Relaxed structures from a DFT study of Li on Mg's site next to interstitial H in MgO (Fm-3m)

They can include metastable forms and reference structures, such as a clean host or a free molecule. Learned potentials proposed many of the starting structures, and made any amorphous part.

A periodic cell (HLiMg79O80), relaxed in HSE06:
161
Lattice="4.2019 8.4039 -8.4039 8.4039 8.4039 4.2019 8.4039 -8.4039 4.2019" pbc="T T T"
Mg 4.179 6.309 -6.325
O 6.306 6.304 -6.3
Mg 6.299 8.401 -6.306
O 8.408 12.592 -6.289
O 8.399 2.107 -4.204
Mg 10.506 2.114 -4.203
O 2.1 4.196 -4.189
Mg 4.208 4.205 -4.197
O 6.3 4.202 -4.204
Mg 8.402 4.202 -4.203
O 10.504 4.207 -4.203
O 4.203 6.301 -4.198
Mg 6.296 6.302 -4.205
O 8.402 6.303 -4.202
Mg 10.504 6.299 -4.202
O 6.298 8.402 -4.201
Mg 8.392 8.392 -4.202
O 10.501 8.395 -4.201
Mg 10.487 10.439 -4.202
O 8.396 10.5 -4.201
O 12.577 10.529 -4.201
O 10.491 12.584 -4.202
H 10.041 13.441 -4.201
O 8.408 -0.006 -2.109
Mg 10.507 -0.009 -2.113
O 12.607 0.006 -2.1
O 2.104 2.102 -2.101
Mg 4.204 2.1 -2.103
O 6.304 2.097 -2.105
Mg 8.407 2.098 -2.108
O 10.502 2.11 -2.093
Mg 12.598 2.101 -2.103
O 14.705 2.102 -2.098
O 4.203 4.201 -2.101
Mg 6.304 4.201 -2.105
O 8.403 4.203 -2.103
Mg 10.502 4.203 -2.101
O 12.6 4.204 -2.102
Mg 14.691 4.203 -2.115
O 6.303 6.304 -2.102
Mg 8.402 6.302 -2.1
O 10.504 6.304 -2.101
Mg 12.605 6.303 -2.1
O 14.708 6.297 -2.098
Mg 16.848 6.294 -2.068
O 8.404 8.405 -2.102
Mg 10.504 8.397 -2.094
O 12.604 8.406 -2.104
Mg 14.714 8.398 -2.097
O 16.812 8.399 -2.095
Mg 8.399 10.499 -2.093
O 10.501 10.515 -2.113
Mg 12.605 10.508 -2.103
O 14.704 10.505 -2.104
Mg 16.811 10.503 -2.097
O 12.596 12.606 -2.11
Mg 14.709 12.61 -2.097
Mg 10.51 12.621 -2.033
Mg 6.309 -2.101 -0.008
O 8.403 -2.105 -0.001
Mg 10.505 -2.093 0.002
O 2.111 0.011 0
Mg 4.204 0.001 -0.004
O 6.305 0.001 -0.002
Mg 8.407 -0.005 -0.006
O 10.501 0.004 0.005
Mg 12.597 -0.006 -0.002
Mg 2.102 2.102 -0.002
O 4.206 2.103 0
Mg 6.305 2.095 -0.009
O 8.399 2.101 0.001
Mg 10.499 2.098 -0.001
O 12.596 2.096 0.003
Mg 14.677 2.078 0
Mg 4.198 4.205 -0.005
O 6.303 4.196 -0.014
Mg 8.409 4.206 -0.006
O 10.5 4.203 0.004
Mg 12.592 4.2 0
O 14.665 4.186 0
Mg 16.656 4.151 0
O 16.815 6.236 -0.001
Mg 6.305 6.312 -0.001
O 8.407 6.303 -0.004
Mg 10.5 6.305 0.005
O 12.603 6.304 -0.001
Mg 14.704 6.304 -0.001
Li 19.083 6.66 -0.001
Mg 8.401 8.402 0.005
O 10.505 8.407 -0.003
Mg 12.608 8.404 -0.001
O 14.715 8.396 -0.003
Mg 16.841 8.381 -0.001
O 18.923 8.488 -0.001
Mg 10.505 10.5 0.007
O 12.606 10.505 -0.004
Mg 14.713 10.499 -0.002
Mg 6.309 4.217 2.033
O 4.201 -4.2 2.1
Mg 6.301 -4.201 2.099
O 8.404 -4.199 2.101
Mg 10.505 -4.201 2.103
Mg 4.202 -2.101 2.099
O 6.303 -2.1 2.099
Mg 8.405 -2.101 2.101
O 10.504 -2.099 2.104
Mg 12.605 -2.1 2.103
O 4.204 0.001 2.102
Mg 6.303 -0.008 2.093
O 8.4 0.003 2.105
Mg 10.503 0.001 2.103
O 12.602 0 2.104
Mg 14.702 -0.002 2.104
Mg 4.198 2.096 2.094
O 6.299 2.111 2.113
Mg 8.4 2.105 2.103
O 10.498 2.104 2.107
Mg 12.599 2.098 2.106
O 14.702 2.101 2.1
O 8.394 4.202 2.11
Mg 10.504 4.207 2.1
O 12.6 4.201 2.104
Mg 14.69 4.202 2.115
O 16.811 4.188 2.086
O 6.312 6.295 2.071
Mg 8.382 6.31 2.123
O 10.508 6.304 2.098
Mg 12.605 6.304 2.099
O 14.709 6.297 2.096
Mg 16.848 6.294 2.067
O 18.917 6.294 2.13
O 8.408 8.411 2.099
Mg 10.504 8.403 2.101
O 12.61 8.404 2.098
Mg 14.716 8.397 2.094
Mg 8.411 -8.391 4.201
O 8.415 -6.288 4.201
Mg 8.403 -4.2 4.199
O 10.508 -4.2 4.203
O 8.404 -2.1 4.203
Mg 10.512 -2.099 4.209
O 12.605 -2.104 4.204
Mg 8.407 -0.004 4.204
O 10.501 0.004 4.206
Mg 12.608 -0.005 4.209
O 14.707 0.005 4.199
Mg 10.505 2.102 4.205
O 12.603 2.1 4.204
Mg 14.704 2.098 4.206
O 16.809 2.103 4.2
Mg 8.449 4.245 4.203
O 10.511 4.202 4.204
Mg 12.604 4.203 4.205
O 14.706 4.202 4.199
Mg 16.802 4.204 4.206
O 8.446 6.317 4.202
Mg 10.51 6.316 4.202
O 12.609 6.305 4.201
Mg 14.71 -0.008 6.314
O 14.707 2.111 6.294
Mg 16.805 2.103 6.304

A periodic cell (HLiMg79O80), relaxed in DD-r2SCAN (33.3% exact exchange):
161
Lattice="4.1658 8.3316 -8.3316 8.3316 8.3316 4.1658 8.3316 -8.3316 4.1658" pbc="T T T"
Mg 4.144 6.255 -6.271
Mg 6.245 8.329 -6.251
O 6.252 6.25 -6.246
O 8.336 12.484 -6.234
O 8.327 2.089 -4.167
Mg 10.416 2.097 -4.166
O 2.083 4.16 -4.152
Mg 4.172 4.169 -4.16
O 6.246 4.166 -4.167
Mg 8.33 4.166 -4.166
O 10.414 4.171 -4.166
O 4.167 6.247 -4.162
Mg 6.242 6.248 -4.169
O 8.33 6.249 -4.165
Mg 10.414 6.245 -4.165
O 12.498 6.25 -4.164
O 6.245 8.33 -4.164
Mg 8.32 8.32 -4.165
O 10.411 8.324 -4.165
O 8.324 10.411 -4.165
Mg 10.398 10.351 -4.165
O 12.471 10.438 -4.164
O 10.401 12.472 -4.165
H 9.964 13.325 -4.164
O 8.336 -0.005 -2.089
Mg 10.417 -0.009 -2.095
O 12.499 0.006 -2.081
O 2.086 2.084 -2.083
Mg 4.168 2.082 -2.085
O 6.25 2.08 -2.086
Mg 8.335 2.08 -2.089
O 10.413 2.093 -2.075
Mg 12.49 2.083 -2.085
O 14.579 2.084 -2.08
O 4.167 4.165 -2.082
Mg 6.25 4.165 -2.086
O 8.331 4.167 -2.084
Mg 10.412 4.167 -2.082
O 12.493 4.168 -2.083
Mg 14.565 4.167 -2.095
O 6.249 6.25 -2.083
Mg 8.33 6.248 -2.082
O 10.414 6.25 -2.082
Mg 12.497 6.249 -2.081
O 14.582 6.244 -2.079
Mg 16.702 6.242 -2.051
O 8.332 8.333 -2.084
Mg 10.413 8.325 -2.075
O 12.496 8.334 -2.085
Mg 14.588 8.327 -2.078
O 16.667 8.327 -2.077
Mg 8.327 10.409 -2.075
O 10.411 10.425 -2.094
Mg 12.497 10.418 -2.084
O 14.577 10.415 -2.085
Mg 16.667 10.413 -2.078
O 12.488 12.497 -2.091
Mg 14.583 12.502 -2.079
Mg 10.42 12.512 -2.016
Mg 6.255 -2.082 -0.007
O 8.331 -2.086 0
Mg 10.415 -2.075 0.003
O 2.093 0.01 0
Mg 4.168 0.001 -0.003
O 6.251 0.001 -0.001
Mg 8.335 -0.005 -0.006
O 10.411 0.004 0.005
Mg 12.489 -0.006 -0.001
Mg 2.084 2.085 -0.001
O 4.17 2.085 0.001
Mg 6.251 2.078 -0.008
O 8.328 2.084 0.002
Mg 10.41 2.08 0
O 12.488 2.079 0.004
Mg 14.552 2.061 0.001
Mg 16.519 4.118 0.001
Mg 4.162 4.169 -0.004
O 6.249 4.16 -0.013
Mg 8.336 4.17 -0.005
O 10.41 4.167 0.004
Mg 12.484 4.164 0.001
O 14.541 4.151 0.001
O 8.335 6.249 -0.003
O 12.495 6.25 -0.001
O 16.669 6.185 0
Mg 6.251 6.257 -0.001
Mg 10.41 6.251 0.005
Mg 14.578 6.25 0
Li 18.913 6.599 -0.001
Mg 8.329 8.33 0.005
O 10.415 8.335 -0.002
Mg 12.5 8.332 0
O 14.588 8.325 -0.002
Mg 16.695 8.309 0
O 18.76 8.416 0
Mg 10.415 10.41 0.007
O 12.498 10.415 -0.003
Mg 14.587 10.409 -0.002
Mg 6.255 4.181 2.017
O 4.166 -4.163 2.083
Mg 6.248 -4.164 2.082
O 8.332 -4.163 2.083
Mg 10.414 -4.165 2.086
Mg 4.166 -2.083 2.082
O 6.249 -2.082 2.082
Mg 8.333 -2.083 2.083
O 10.414 -2.081 2.087
Mg 12.497 -2.082 2.085
O 4.168 0.001 2.084
Mg 6.249 -0.007 2.076
O 8.328 0.003 2.087
Mg 10.413 0.001 2.085
O 12.495 0 2.086
Mg 14.576 -0.001 2.087
Mg 4.162 2.078 2.077
O 6.245 2.093 2.095
Mg 8.329 2.087 2.085
O 10.408 2.086 2.089
Mg 12.491 2.081 2.088
O 14.577 2.083 2.083
O 8.322 4.166 2.092
Mg 10.414 4.171 2.083
O 12.492 4.165 2.086
Mg 14.565 4.166 2.096
O 16.667 4.152 2.069
O 6.258 6.24 2.057
O 14.583 6.243 2.079
Mg 16.702 6.241 2.051
O 18.754 6.24 2.11
Mg 8.31 6.255 2.106
O 10.417 6.25 2.081
Mg 12.497 6.25 2.082
O 8.336 8.339 2.082
Mg 10.414 8.331 2.084
O 12.501 8.332 2.08
Mg 14.589 8.325 2.077
Mg 8.337 -8.32 4.166
O 8.343 -6.234 4.166
Mg 8.331 -4.163 4.164
O 10.418 -4.164 4.167
Mg 10.421 -2.081 4.173
O 12.497 -2.086 4.168
Mg 8.335 -0.004 4.168
O 10.411 0.005 4.17
Mg 12.499 -0.004 4.173
O 14.581 0.005 4.164
Mg 10.415 2.085 4.169
O 12.495 2.082 4.168
Mg 14.578 2.08 4.17
O 16.665 2.085 4.164
Mg 8.376 4.207 4.167
O 10.421 4.166 4.168
Mg 12.496 4.167 4.169
O 14.58 4.166 4.164
Mg 16.658 4.168 4.17
O 8.372 6.261 4.166
Mg 10.42 6.261 4.166
O 12.501 6.251 4.165
O 14.581 2.093 6.241
Mg 14.584 -0.008 6.261
Mg 16.661 2.085 6.251

A periodic cell (HLiMg79O80), relaxed in r2SCAN:
161
Lattice="4.2038 8.4076 -8.4076 8.4076 8.4076 4.2038 8.4076 -8.4076 4.2038" pbc="T T T"
Mg 4.181 6.312 -6.328
O 6.309 6.307 -6.302
Mg 6.302 8.405 -6.308
O 8.412 12.598 -6.291
O 8.403 2.109 -4.205
Mg 10.511 2.115 -4.205
O 2.102 4.198 -4.19
Mg 4.21 4.207 -4.198
O 6.303 4.204 -4.205
Mg 8.406 4.204 -4.204
O 10.509 4.209 -4.204
O 4.205 6.305 -4.199
Mg 6.299 6.305 -4.207
O 8.406 6.306 -4.203
Mg 10.509 6.302 -4.203
O 12.612 6.307 -4.202
O 6.302 8.406 -4.202
Mg 8.396 8.396 -4.203
O 10.506 8.4 -4.203
Mg 10.492 10.445 -4.203
O 8.4 10.505 -4.203
O 12.584 10.534 -4.202
O 10.497 12.586 -4.203
H 10.046 13.447 -4.202
O 8.413 -0.005 -2.109
Mg 10.512 -0.009 -2.114
O 12.613 0.006 -2.1
O 2.105 2.103 -2.102
Mg 4.207 2.101 -2.104
O 6.307 2.098 -2.105
Mg 8.411 2.099 -2.108
O 10.508 2.112 -2.094
Mg 12.604 2.102 -2.104
O 14.712 2.103 -2.099
O 4.205 4.203 -2.101
Mg 6.307 4.203 -2.105
O 8.407 4.205 -2.103
Mg 10.507 4.205 -2.101
O 12.607 4.206 -2.103
Mg 14.698 4.205 -2.115
O 6.306 6.307 -2.102
Mg 8.406 6.305 -2.101
O 10.509 6.307 -2.101
Mg 12.611 6.306 -2.1
O 14.715 6.301 -2.098
Mg 16.855 6.298 -2.069
O 8.408 8.409 -2.103
Mg 10.509 8.401 -2.094
O 12.61 8.411 -2.104
Mg 14.721 8.403 -2.097
O 16.82 8.403 -2.095
Mg 8.403 10.504 -2.094
O 10.506 10.52 -2.113
Mg 12.611 10.513 -2.103
O 14.711 10.51 -2.104
Mg 16.819 10.508 -2.097
O 12.602 12.612 -2.11
Mg 14.716 12.616 -2.098
Mg 10.516 12.627 -2.035
Mg 6.313 -2.101 -0.007
O 8.407 -2.105 0
Mg 10.51 -2.094 0.003
O 2.112 0.011 0
Mg 4.207 0.001 -0.003
O 6.309 0.001 -0.001
Mg 8.411 -0.005 -0.006
O 10.506 0.004 0.005
Mg 12.603 -0.006 -0.001
Mg 2.103 2.103 -0.001
O 4.208 2.104 0
Mg 6.308 2.097 -0.009
O 8.404 2.103 0.002
Mg 10.505 2.099 0
O 12.602 2.098 0.004
Mg 14.685 2.08 0.001
Mg 4.201 4.207 -0.004
O 6.306 4.198 -0.013
Mg 8.413 4.208 -0.006
O 10.505 4.205 0.004
Mg 12.598 4.202 0.001
O 14.673 4.188 0.001
Mg 16.667 4.154 0.001
O 16.823 6.24 0
Mg 6.308 6.314 -0.001
O 8.411 6.306 -0.003
Mg 10.505 6.308 0.005
O 12.609 6.307 -0.001
Mg 14.711 6.307 0
Li 19.086 6.658 -0.001
Mg 8.405 8.406 0.005
O 10.51 8.411 -0.002
Mg 12.614 8.408 0
O 14.722 8.4 -0.002
Mg 16.848 8.385 -0.001
O 18.931 8.492 0
Mg 10.51 10.505 0.007
O 12.612 10.51 -0.003
Mg 14.72 10.504 -0.002
Mg 6.312 4.219 2.036
O 4.204 -4.201 2.102
Mg 6.305 -4.202 2.101
O 8.408 -4.201 2.102
Mg 10.51 -4.203 2.105
Mg 4.204 -2.102 2.101
O 6.306 -2.101 2.101
Mg 8.409 -2.102 2.102
O 10.509 -2.1 2.106
Mg 12.611 -2.101 2.104
O 4.206 0.001 2.103
Mg 6.307 -0.007 2.095
O 8.404 0.003 2.107
Mg 10.508 0.002 2.105
O 12.608 0 2.106
Mg 14.709 -0.001 2.106
Mg 4.201 2.097 2.096
O 6.302 2.112 2.114
Mg 8.405 2.106 2.105
O 10.503 2.105 2.108
Mg 12.605 2.1 2.107
O 14.709 2.102 2.102
O 8.398 4.204 2.111
Mg 10.509 4.209 2.102
O 12.606 4.203 2.106
Mg 14.698 4.204 2.116
O 16.819 4.19 2.088
O 6.315 6.298 2.074
Mg 8.386 6.313 2.125
O 10.513 6.307 2.099
Mg 12.611 6.307 2.101
O 14.716 6.3 2.098
Mg 16.855 6.297 2.07
O 18.926 6.297 2.131
O 8.412 8.415 2.101
Mg 10.509 8.407 2.103
O 12.615 8.408 2.099
Mg 14.722 8.401 2.096
Mg 8.414 -8.395 4.204
O 8.419 -6.291 4.204
Mg 8.407 -4.201 4.202
O 10.513 -4.202 4.205
Mg 10.516 -2.1 4.211
O 12.611 -2.105 4.206
Mg 8.411 -0.004 4.206
O 10.506 0.005 4.208
Mg 12.614 -0.004 4.212
O 14.714 0.005 4.202
Mg 10.51 2.104 4.208
O 12.609 2.101 4.207
Mg 14.711 2.099 4.209
O 16.817 2.104 4.202
Mg 8.453 4.247 4.205
O 10.517 4.204 4.206
Mg 12.61 4.205 4.208
O 14.713 4.205 4.202
Mg 16.81 4.206 4.209
O 8.45 6.319 4.204
Mg 10.515 6.319 4.204
O 12.615 6.308 4.203
Mg 14.717 -0.008 6.318
O 14.714 2.112 6.298
Mg 16.813 2.104 6.308
